Relaxed point defects in MgZn2Te3 (Cc)

Each is one defect in a periodic cell, named by the atoms that it adds and removes. Nearby atoms may have rearranged, and its site needn't be the most stable one. Unless it was free, the lattice is the bulk crystal's, which may come from another functional.

Ni in place of one Zn atom (Mg8NiTe24Zn15, atomic moments summing to 1.7 μB), relaxed in r2SCAN+rVV10:
48
Lattice="-6.297 6.5934 7.1425 -6.297 -6.5934 7.1425 8.8901 6.5934 7.1543" pbc="T T T"
Mg -1.251 -1.124 3.575
Te -2.534 1.198 4.379
Te 1.259 3.196 4.492
Mg -6.282 -5.516 7.139
Mg -2.53 1.107 7.142
Zn 1.297 3.245 7.15
Zn -6.292 3.3 7.144
Zn -2.466 5.489 7.149
Zn 5.053 5.497 7.141
Te -3.901 -1.198 7.897
Te 0.034 5.405 7.992
Te 7.562 5.408 7.972
Te 0.098 1.075 8.07
Te -3.797 3.398 8.061
Te 3.779 3.385 8.093
Zn -7.52 -3.257 10.704
Mg -3.771 -1.127 10.67
Zn -7.518 1.098 10.701
Zn 0.05 1.084 10.723
Zn -3.739 3.344 10.718
Zn -3.732 7.679 10.719
Zn 3.827 3.357 10.756
Mg 0.079 5.466 10.762
Zn 3.833 7.678 10.757
Te -5.022 1.191 11.539
Te 2.555 1.176 11.537
Te -8.701 -1.083 11.632
Te -1.165 -1.085 11.632
Te -8.851 3.194 11.616
Te -1.251 3.195 11.646
Te -4.93 5.509 11.644
Te -1.232 7.78 11.551
Te 2.535 9.812 11.64
Te 2.68 5.511 11.768
Mg -5.013 1.144 14.301
Zn -1.182 3.247 14.306
Zn -8.835 3.262 14.277
Zn -4.993 5.5 14.293
Mg -1.17 7.729 14.314
Ni 2.502 5.492 14.357
Te -2.476 5.411 15.109
Te -9.963 1.066 15.211
Te -2.394 1.085 15.24
Te -6.337 3.41 15.211
Te 1.334 3.359 15.185
Te 1.478 7.69 15.191
Zn -6.254 3.341 17.87
Mg -2.431 5.469 17.866

Ni in place of one Zn atom (Mg8NiTe24Zn15, charge +2, atomic moments summing to 1.6 μB), relaxed in r2SCAN+rVV10:
48
Lattice="-6.297 6.5934 7.1425 -6.297 -6.5934 7.1425 8.8901 6.5934 7.1543" pbc="T T T"
Mg -1.282 -1.107 3.6
Te -2.483 1.344 4.331
Te 1.177 3.177 4.471
Mg -2.489 1.151 7.14
Mg -6.316 -5.477 7.17
Zn -6.286 -1.062 7.157
Zn -6.312 3.265 7.17
Zn 1.281 3.254 7.178
Zn -2.494 5.459 7.162
Zn 5.091 5.492 7.159
Te -3.768 -1.187 7.916
Te 0.013 5.41 7.951
Te 7.587 5.405 7.988
Te 0.128 1.079 8.077
Te -3.814 3.387 8.073
Te 3.775 3.4 8.064
Ni -7.465 -3.24 10.642
Mg -3.768 -1.128 10.689
Zn -7.545 1.068 10.719
Zn 0.036 1.084 10.745
Zn -3.754 3.334 10.742
Zn 3.829 3.337 10.737
Mg 0.042 5.497 10.73
Zn -3.773 7.655 10.693
Zn 3.835 7.731 10.736
Te -5.033 1.181 11.524
Te -1.271 7.807 11.526
Te -8.646 -1.202 11.605
Te -1.148 -1.09 11.649
Te 2.554 1.189 11.552
Te -8.855 3.173 11.62
Te -1.239 3.209 11.642
Te -4.938 5.501 11.646
Te 2.686 5.527 11.654
Te 2.519 9.799 11.664
Mg -4.996 1.137 14.291
Zn -8.789 3.241 14.277
Zn -1.244 3.264 14.308
Zn -4.996 5.5 14.298
Mg -1.214 7.729 14.293
Te -2.486 5.416 15.119
Te -9.966 1.067 15.177
Te -2.366 1.081 15.23
Te -6.296 3.399 15.203
Te 1.41 7.68 15.225
Te 1.274 3.422 15.26
Zn -6.275 3.347 17.856
Mg -2.451 5.454 17.888

Ni in place of one Zn atom (Mg8NiTe24Zn15, charge -1, atomic moments summing to 0.9 μB), relaxed in r2SCAN+rVV10:
48
Lattice="-6.297 6.5934 7.1425 -6.297 -6.5934 7.1425 8.8901 6.5934 7.1543" pbc="T T T"
Mg -1.258 -1.125 3.577
Te -2.538 1.189 4.404
Te 1.24 3.202 4.493
Zn 1.305 3.245 7.146
Zn 5.097 5.502 7.148
Mg -6.311 -5.44 7.161
Zn -2.533 -3.296 7.166
Mg -2.535 1.073 7.167
Zn -6.327 3.218 7.178
Zn -2.487 5.491 7.156
Te -3.906 -1.197 7.919
Te 0.023 5.402 7.99
Te 7.603 5.413 7.971
Te 0.106 1.073 8.075
Te -3.803 3.384 8.065
Te 3.8 3.379 8.061
Zn -7.561 -3.27 10.676
Mg -3.763 -1.133 10.654
Zn -7.547 1.108 10.679
Zn 0.064 1.097 10.732
Zn -3.733 3.333 10.719
Zn 3.836 3.389 10.732
Zn 3.834 7.65 10.737
Zn -3.731 7.694 10.722
Mg 0.126 5.465 10.76
Te -5.03 1.182 11.538
Te 2.572 1.191 11.544
Te -1.148 -1.084 11.631
Te -8.849 3.197 11.641
Te -4.926 5.509 11.643
Te -1.223 7.77 11.551
Te -8.711 -1.083 11.651
Te -1.241 3.21 11.656
Te 2.7 5.513 11.734
Te 2.545 9.793 11.655
Mg -4.995 1.124 14.292
Zn -1.131 3.245 14.336
Zn -4.984 5.493 14.298
Ni 2.532 5.496 14.278
Mg -1.13 7.72 14.326
Te -2.473 5.408 15.115
Te -9.972 1.077 15.216
Te -2.379 1.087 15.221
Te -6.315 3.391 15.21
Te 1.345 3.435 15.212
Te 1.481 7.61 15.219
Zn -6.238 3.337 17.87
Mg -2.437 5.464 17.88

Ni in place of one Zn atom (Mg8NiTe24Zn15, charge +1, atomic moments summing to 2.3 μB), relaxed in r2SCAN+rVV10:
48
Lattice="-6.297 6.5934 7.1425 -6.297 -6.5934 7.1425 8.8901 6.5934 7.1543" pbc="T T T"
Mg -1.276 -1.109 3.591
Te -2.491 1.324 4.343
Te 1.182 3.185 4.486
Mg -2.488 1.147 7.137
Mg -6.314 -5.475 7.167
Zn -6.286 -1.066 7.155
Zn -6.3 3.262 7.157
Zn 1.291 3.256 7.177
Zn -2.487 5.469 7.152
Zn 5.096 5.496 7.155
Te -3.774 -1.185 7.932
Te 0.012 5.412 7.964
Te 7.589 5.404 7.988
Te 0.12 1.081 8.078
Te -3.811 3.388 8.071
Te 3.778 3.398 8.068
Ni -7.469 -3.244 10.65
Mg -3.767 -1.124 10.698
Zn -7.543 1.072 10.717
Zn 0.041 1.079 10.736
Zn -3.749 3.337 10.731
Zn 3.832 3.335 10.734
Mg 0.045 5.496 10.733
Zn -3.772 7.659 10.692
Zn 3.846 7.722 10.725
Te -5.037 1.185 11.533
Te -1.273 7.804 11.534
Te -8.662 -1.19 11.609
Te 2.553 1.184 11.556
Te -8.858 3.182 11.625
Te -1.243 3.208 11.637
Te -4.946 5.502 11.647
Te -1.156 -1.091 11.651
Te 2.679 5.525 11.656
Te 2.523 9.798 11.657
Mg -4.998 1.136 14.292
Zn -8.787 3.243 14.278
Zn -1.234 3.26 14.295
Zn -4.995 5.501 14.294
Mg -1.212 7.728 14.294
Te -2.49 5.415 15.119
Te -9.976 1.072 15.182
Te -2.377 1.082 15.224
Te -6.302 3.397 15.208
Te 1.404 7.683 15.225
Te 1.267 3.416 15.257
Zn -6.265 3.345 17.859
Mg -2.446 5.454 17.879

Ni in place of one Zn atom (Mg16NiTe48Zn31, charge -2), relaxed in r2SCAN+rVV10:
96
Lattice="5.0005 0 -14.2909 -15.1871 0 -0.0118 -7.5936 13.1869 -0.0059" pbc="T T T"
Mg -2.592 1.138 -14.278
Mg -10.23 1.213 -14.27
Zn -6.41 3.357 -14.264
Zn -2.555 5.513 -14.273
Mg -6.445 7.631 -14.268
Mg -13.888 7.716 -14.267
Zn -2.585 9.85 -14.278
Zn -13.989 12.117 -14.287
Zn -6.393 12.064 -14.278
Zn 1.322 3.229 -14.245
Zn -10.251 9.78 -14.242
Te -7.822 5.399 -13.54
Te -0.053 5.401 -13.488
Te -11.479 12.018 -13.482
Te -3.873 12.013 -13.488
Te -7.579 1.109 -13.392
Te 0.023 1.069 -13.361
Te -3.883 3.409 -13.371
Te -11.409 3.536 -13.445
Te -11.288 7.548 -13.437
Te -3.788 7.681 -13.376
Te -15.279 9.981 -13.395
Te -7.708 9.961 -13.388
Zn -11.459 3.332 -10.853
Zn -11.445 7.715 -10.851
Zn -7.654 1.124 -10.753
Mg -7.644 5.464 -10.835
Zn -0.043 1.079 -10.716
Zn -3.832 3.347 -10.725
Mg -0.024 5.471 -10.738
Zn -3.845 7.68 -10.731
Zn -15.227 9.938 -10.745
Zn -7.65 9.909 -10.743
Mg -11.454 12.072 -10.733
Mg -3.851 12.064 -10.734
Te -5.144 1.2 -9.9
Te 2.46 1.18 -9.901
Te -8.937 7.764 -9.926
Te -1.336 7.781 -9.905
Te -8.967 3.219 -9.831
Te -1.346 3.204 -9.8
Te -12.599 5.52 -9.837
Te -5.041 5.508 -9.797
Te -12.748 9.808 -9.812
Te -5.154 9.795 -9.803
Te -16.416 12.112 -9.81
Te -8.832 12.09 -9.797
Mg -12.697 1.137 -7.163
Zn -8.893 3.261 -7.195
Zn -12.687 5.513 -7.209
Mg -16.477 7.716 -7.157
Mg -8.898 7.717 -7.181
Zn -12.695 9.849 -7.165
Zn -16.484 12.102 -7.158
Mg -5.099 1.136 -7.143
Zn -1.281 3.264 -7.144
Zn -5.081 5.503 -7.149
Zn -5.09 9.849 -7.146
Zn -8.891 12.089 -7.148
Te -10.184 5.408 -6.335
Te -2.584 5.409 -6.311
Te -13.978 12.009 -6.325
Te -6.383 12.002 -6.32
Te -10.076 1.091 -6.226
Te -2.479 1.086 -6.217
Te -13.986 3.408 -6.248
Te -6.413 3.403 -6.227
Te -13.864 7.68 -6.236
Te -6.284 7.678 -6.217
Te -17.79 9.989 -6.233
Te -10.204 9.984 -6.227
Zn -10.145 1.121 -3.566
Zn -2.527 1.111 -3.553
Zn -6.313 3.34 -3.565
Zn -13.98 3.449 -3.567
Mg -10.159 5.468 -3.566
Zn -13.98 7.591 -3.564
Zn -6.318 7.686 -3.557
Zn -17.712 9.919 -3.566
Zn -10.147 9.917 -3.563
Mg -13.951 12.038 -3.555
Mg -6.35 12.083 -3.552
Mg -2.45 5.466 -3.533
Te -7.627 1.191 -2.755
Te -11.443 7.782 -2.752
Te -0.025 1.213 -2.747
Te -11.463 3.204 -2.653
Te -3.822 7.77 -2.743
Te -7.645 9.795 -2.652
Te -18.909 12.102 -2.658
Te -11.318 12.106 -2.65
Te -3.838 3.214 -2.641
Te -7.526 5.508 -2.647
Te -15.236 9.772 -2.643
Te -15.115 5.515 -2.495
Ni -15.198 5.507 -0.023

Ni in place of one Zn atom (Mg8NiTe24Zn15, charge +1, atomic moments summing to 2.4 μB), relaxed in HSE06:
48
Lattice="-6.297 6.5934 7.1425 -6.297 -6.5934 7.1425 8.8901 6.5934 7.1543" pbc="T T T"
Mg -1.243 -1.133 3.562
Te -2.524 1.184 4.367
Te 1.255 3.207 4.494
Mg -2.516 1.118 7.128
Zn -6.299 3.228 7.151
Zn 1.288 3.248 7.162
Zn -2.493 5.495 7.175
Zn 5.086 5.494 7.166
Te -3.829 -1.191 7.981
Te 0.027 5.416 7.972
Te 7.603 5.395 7.964
Te 0.089 1.081 8.076
Te -3.799 3.377 8.059
Te 3.793 3.374 8.072
Zn -7.529 -3.239 10.725
Mg -3.756 -1.121 10.744
Zn -7.533 1.072 10.723
Zn 0.04 1.091 10.732
Zn -3.749 3.339 10.722
Zn 3.841 3.308 10.733
Mg 0.006 5.468 10.731
Zn -3.743 7.681 10.727
Zn 3.853 7.726 10.725
Te -5.031 1.184 11.543
Te 2.544 1.179 11.567
Te -8.845 3.197 11.613
Te -4.933 5.506 11.644
Te 2.641 5.517 11.596
Te -1.24 7.779 11.563
Te 2.53 9.807 11.644
Te -8.725 -1.087 11.656
Te -1.146 -1.086 11.65
Te -1.259 3.203 11.653
Ni 2.653 5.493 14.205
Mg -5.006 1.144 14.304
Mg 2.565 1.144 14.325
Zn -8.819 3.238 14.278
Zn -1.189 3.286 14.313
Zn -5.01 5.504 14.295
Mg -1.179 7.699 14.321
Te -2.501 5.416 15.134
Te -9.997 1.077 15.215
Te -2.382 1.098 15.213
Te -6.326 3.397 15.205
Te 1.344 3.49 15.203
Te 1.469 7.575 15.205
Zn -6.264 3.336 17.867
Mg -2.455 5.475 17.892

Ni in place of one Zn atom (Mg8NiTe24Zn15, atomic moments summing to 1.8 μB), relaxed in HSE06:
48
Lattice="-6.297 6.5934 7.1425 -6.297 -6.5934 7.1425 8.8901 6.5934 7.1543" pbc="T T T"
Mg -1.25 -1.122 3.577
Te -2.532 1.184 4.396
Te 1.257 3.21 4.49
Mg -6.274 -5.522 7.13
Mg -2.526 1.105 7.143
Zn -6.283 3.31 7.131
Zn -2.465 5.493 7.147
Zn 5.06 5.501 7.15
Zn 1.294 3.246 7.152
Te -3.882 -1.188 7.911
Te 0.035 5.411 7.994
Te 7.576 5.415 7.98
Te 0.086 1.074 8.071
Te -3.79 3.392 8.056
Te 3.784 3.379 8.087
Zn -7.526 -3.266 10.704
Mg -3.766 -1.124 10.672
Zn -7.527 1.102 10.707
Zn 0.046 1.088 10.726
Zn -3.739 3.338 10.716
Zn -3.736 7.682 10.723
Zn 3.83 3.349 10.753
Mg 0.08 5.468 10.754
Zn 3.836 7.681 10.76
Te -5.025 1.18 11.544
Te 2.559 1.167 11.54
Te -8.708 -1.087 11.627
Te -1.168 -1.086 11.636
Te -8.849 3.208 11.624
Te -1.248 3.211 11.643
Te -4.936 5.505 11.641
Te -1.229 7.771 11.556
Te 2.542 9.823 11.629
Te 2.672 5.509 11.749
Mg -5.011 1.137 14.298
Zn -1.189 3.242 14.302
Zn -8.826 3.265 14.284
Zn -4.99 5.5 14.295
Mg -1.177 7.727 14.309
Ni 2.501 5.492 14.361
Te -2.469 5.412 15.108
Te -9.975 1.069 15.211
Te -2.411 1.087 15.242
Te 1.326 3.327 15.188
Te -6.323 3.398 15.205
Te 1.451 7.718 15.198
Zn -6.254 3.34 17.865
Mg -2.428 5.472 17.858

Ni in place of one Zn atom (Mg8NiTe24Zn15, charge -1, atomic moments summing to 1 μB), relaxed in HSE06:
48
Lattice="-6.297 6.5934 7.1425 -6.297 -6.5934 7.1425 8.8901 6.5934 7.1543" pbc="T T T"
Mg -1.257 -1.121 3.577
Te -2.541 1.176 4.42
Te 1.247 3.216 4.49
Zn 1.307 3.251 7.144
Mg -6.31 -5.444 7.158
Zn -2.521 -3.287 7.17
Mg -2.526 1.066 7.172
Zn -6.325 3.228 7.173
Zn -2.493 5.492 7.156
Zn 5.094 5.5 7.153
Te -3.875 -1.189 7.932
Te 0.02 5.406 7.985
Te 7.607 5.42 7.976
Te 0.105 1.081 8.075
Te -3.795 3.373 8.062
Te 3.804 3.369 8.054
Zn -7.558 -3.28 10.679
Mg -3.752 -1.126 10.656
Zn -7.551 1.114 10.688
Zn 0.06 1.099 10.734
Zn -3.731 3.326 10.72
Zn 3.836 3.377 10.723
Mg 0.124 5.469 10.744
Zn 3.833 7.647 10.733
Zn -3.736 7.694 10.726
Te -5.029 1.173 11.547
Te -8.717 -1.088 11.645
Te -1.149 -1.086 11.637
Te 2.571 1.183 11.551
Te -8.85 3.213 11.644
Te -1.235 3.224 11.648
Te -4.933 5.503 11.644
Te -1.223 7.761 11.557
Te 2.557 9.802 11.648
Te 2.691 5.505 11.707
Mg -4.993 1.116 14.292
Zn -1.138 3.244 14.329
Zn -4.982 5.493 14.304
Ni 2.526 5.499 14.283
Mg -1.137 7.718 14.322
Te -2.467 5.411 15.116
Te -9.981 1.086 15.213
Te -2.393 1.088 15.217
Te -6.295 3.376 15.21
Te 1.333 3.409 15.212
Te 1.447 7.638 15.226
Zn -6.233 3.333 17.873
Mg -2.438 5.469 17.874

Ni in place of one Zn atom (Mg8NiTe24Zn15, charge -2), relaxed in HSE06:
48
Lattice="-6.297 6.5934 7.1425 -6.297 -6.5934 7.1425 8.8901 6.5934 7.1543" pbc="T T T"
Mg -1.273 -1.102 3.585
Te -2.548 1.202 4.413
Te 1.235 3.235 4.469
Zn 1.312 3.271 7.12
Zn -2.518 5.509 7.127
Zn -2.523 -3.217 7.187
Mg -2.541 1.053 7.177
Zn 5.11 5.51 7.162
Te -3.925 -1.165 7.924
Te 3.806 3.378 8.05
Te 0.007 5.423 7.965
Te 7.625 5.45 7.98
Te 0.111 1.099 8.065
Te -3.804 3.383 8.052
Zn -7.576 -3.263 10.6
Mg -3.723 -1.117 10.624
Zn -7.56 1.149 10.603
Zn 0.078 1.124 10.731
Zn -3.727 3.33 10.711
Zn 3.813 3.454 10.737
Mg 0.152 5.483 10.735
Zn 3.807 7.599 10.743
Zn -3.742 7.714 10.706
Te -5.033 1.176 11.523
Te -1.227 7.771 11.543
Te -8.719 -1.061 11.62
Te -1.124 -1.073 11.639
Te 2.585 1.211 11.554
Te -8.854 3.227 11.645
Te -1.235 3.241 11.645
Te -4.935 5.517 11.637
Te 2.571 9.804 11.66
Te 2.656 5.522 11.806
Mg -4.98 1.123 14.27
Mg 2.55 1.23 14.334
Zn -1.083 3.253 14.344
Zn -4.968 5.509 14.304
Ni 2.592 5.515 14.285
Mg -1.093 7.728 14.32
Zn 2.527 9.789 14.362
Te -2.46 5.429 15.107
Te -9.983 1.114 15.195
Te -2.384 1.1 15.213
Te -6.276 3.384 15.209
Te 1.378 3.551 15.154
Te 1.491 7.545 15.163
Zn -6.207 3.335 17.877
Mg -2.446 5.484 17.87
